Relaxed structures from a DFT study of ClF3 adsorbed on amorphous Al2O3 with 7.2 F per nm²

They can include metastable forms and reference structures, such as a clean host or a free molecule. Learned potentials proposed many of the starting structures, and made any amorphous part.

A slab (Al36ClF11H6O53), relaxed in r2SCAN+rVV10 with the first 52 atoms held:
107
Lattice="10.3634 0 0 -0.0736 10.699 0 0 0 32" pbc="T T F"
H 0.559 4.656 5
H 9.607 0.713 5.199
H 5.632 10.403 5.731
O 0.467 5.129 5.829
O 9.748 10.666 5.761
H 9.216 6.821 6.071
O 5.081 10.394 6.52
H 5.85 3.325 6.611
H 1.074 0.032 6.696
O 8.667 6.339 6.703
O 9.895 2.857 6.856
O 7.309 9.059 6.923
O 7.394 1.112 7.008
O 5.21 2.731 7.013
O 2.407 3.369 7.13
Al 9.449 4.684 7.081
Al 1.776 5.05 7.104
O 2.843 6.349 7.106
Al 8.641 10.293 7.097
O 1.708 0.529 7.281
Al 1.059 2.227 7.485
Al 5.694 1.061 7.626
O 7.882 4.029 7.639
O 9.609 8.793 7.656
Al 8.473 2.212 7.85
Al 5.698 9.097 7.78
Al 8.071 7.673 7.858
O 3.776 9.044 8.201
Al 3.864 3.176 8.336
O 0.419 4.942 8.326
O 9.387 0.712 8.424
Al 3.141 7.388 8.432
O 4.031 1.361 8.509
O 6.329 7.542 8.528
Al 2.936 10.63 8.5
O 5.972 10.427 8.972
Al 6.879 4.149 9.114
O 0.801 2.328 9.245
O 5.134 4.168 9.174
Al 10.305 8.272 9.16
O 1.593 7.613 9.329
O 9.011 7.104 9.36
O 7.605 2.534 9.503
O 2.728 4.054 9.619
Al 0.226 0.58 9.739
O 4.096 6.629 9.674
Al 0.954 4.024 9.782
O 1.936 10.629 9.955
O 7.274 5.504 10.122
Al 5.875 6.843 10.183
O 9.971 9.604 10.252
Al 4.009 4.947 10.604
Al 8.877 5.945 10.714
Al 5.893 10.094 10.681
O 10.068 4.607 10.889
Al 8.137 1.84 11.042
Al 1.984 7.235 11.039
O 9.815 1.266 11.226
O 6.343 8.373 11.215
O 7.02 0.556 11.468
O 2.484 5.628 11.53
O 5.216 5.731 11.646
O 0.302 7.431 11.651
Al 2.603 10.426 11.684
O 4.462 10.547 11.659
Al 10.079 9.137 11.903
O 2.769 8.523 11.972
O 8.06 3.236 12.113
O 2.306 1.428 12.327
O 5.227 2.488 12.293
O 8.601 5.903 12.536
O 0.908 10.179 12.584
Al 0.457 1.201 12.746
Al 9.547 4.279 12.718
Al 5.752 0.693 12.936
F 0.428 3.004 12.923
Al 7.059 8.494 12.942
O 8.834 8.512 12.935
Al 3.625 2.33 13.046
Al 6.643 3.163 13.185
Al 2.26 5.221 13.267
Al 9.953 6.949 13.343
Al 5.127 5.931 13.383
O 0.552 5.427 13.47
O 3.252 3.892 13.565
Al 2.748 8.134 13.711
O 6.598 9.993 13.681
O 3.468 6.52 13.863
O 6.431 7.114 13.896
O 9.531 1.157 14.037
O 6.197 4.653 13.97
F 4.277 1.034 14.056
O 6.827 1.679 14.072
F 1.053 7.874 14.142
O 8.747 4.062 14.422
Al 7.691 5.574 14.465
F 3.422 9.301 14.637
Al 7.93 0.404 14.665
F 9.027 6.74 14.854
Al 9.446 2.6 15.154
F 8.237 9.858 15.72
F 0.558 2.905 15.832
F 8.314 1.743 16.125
F 7.152 5.792 16.151
Cl 6.307 7.663 16.237
F 5.586 9.11 16.301
F 6.496 7.565 17.843

A slab (Al36ClF11H6O53), relaxed in r2SCAN+rVV10 with the first 52 atoms held:
107
Lattice="10.3634 0 0 -0.0736 10.699 0 0 0 32" pbc="T T F"
H 0.559 4.656 5
H 9.607 0.713 5.199
H 5.632 10.403 5.731
O 0.467 5.129 5.829
O 9.748 10.666 5.761
H 9.216 6.821 6.071
O 5.081 10.394 6.52
H 5.85 3.325 6.611
H 1.074 0.032 6.696
O 8.667 6.339 6.703
O 9.895 2.857 6.856
O 7.309 9.059 6.923
O 7.394 1.112 7.008
O 5.21 2.731 7.013
O 2.407 3.369 7.13
Al 9.449 4.684 7.081
Al 1.776 5.05 7.104
O 2.843 6.349 7.106
Al 8.641 10.293 7.097
O 1.708 0.529 7.281
Al 1.059 2.227 7.485
Al 5.694 1.061 7.626
O 7.882 4.029 7.639
O 9.609 8.793 7.656
Al 8.473 2.212 7.85
Al 5.698 9.097 7.78
Al 8.071 7.673 7.858
O 3.776 9.044 8.201
Al 3.864 3.176 8.336
O 0.419 4.942 8.326
O 9.387 0.712 8.424
Al 3.141 7.388 8.432
O 4.031 1.361 8.509
O 6.329 7.542 8.528
Al 2.936 10.63 8.5
O 5.972 10.427 8.972
Al 6.879 4.149 9.114
O 0.801 2.328 9.245
O 5.134 4.168 9.174
Al 10.305 8.272 9.16
O 1.593 7.613 9.329
O 9.011 7.104 9.36
O 7.605 2.534 9.503
O 2.728 4.054 9.619
Al 0.226 0.58 9.739
O 4.096 6.629 9.674
Al 0.954 4.024 9.782
O 1.936 10.629 9.955
O 7.274 5.504 10.122
Al 5.875 6.843 10.183
O 9.971 9.604 10.252
Al 4.009 4.947 10.604
Al 8.882 5.928 10.703
Al 5.884 10.109 10.678
O 10.068 4.584 10.895
Al 2.005 7.243 11.043
Al 8.127 1.859 11.056
O 9.806 1.272 11.231
O 6.334 8.394 11.19
O 7.005 0.575 11.477
O 2.489 5.627 11.536
O 5.22 5.709 11.64
O 0.329 7.446 11.657
Al 2.599 10.439 11.684
O 4.456 10.572 11.657
Al 10.091 9.14 11.901
O 2.788 8.537 11.984
O 8.04 3.244 12.143
O 2.285 1.442 12.325
O 5.213 2.515 12.339
O 8.63 5.919 12.506
O 0.91 10.185 12.592
Al 9.519 4.299 12.749
Al 0.437 1.197 12.755
Al 5.739 0.715 12.93
Al 7.06 8.489 12.905
O 8.84 8.538 12.931
F 0.358 2.983 13.014
Al 3.6 2.331 13.069
Al 6.635 3.196 13.245
Al 2.26 5.22 13.277
Al 9.963 6.947 13.325
Al 5.154 5.963 13.372
O 0.548 5.421 13.479
O 3.17 3.854 13.63
Al 2.781 8.129 13.723
O 6.593 9.989 13.681
O 3.48 6.509 13.849
O 6.479 7.087 13.772
F 4.255 1.01 14.055
O 9.49 1.103 14.053
O 6.813 1.678 14.091
O 6.154 4.668 14.056
F 1.082 7.876 14.144
O 8.67 4.087 14.461
Al 7.613 5.686 14.526
Al 7.892 0.366 14.646
F 3.502 9.235 14.697
F 9.055 6.766 14.84
Al 9.355 2.584 15.15
F 8.132 9.714 15.731
F 0.422 2.863 15.922
F 8.271 1.612 16.121
F 7.126 6.168 16.166
Cl 6.596 8.271 16.525
F 5.957 9.696 16.954
F 5.344 7.494 17.166
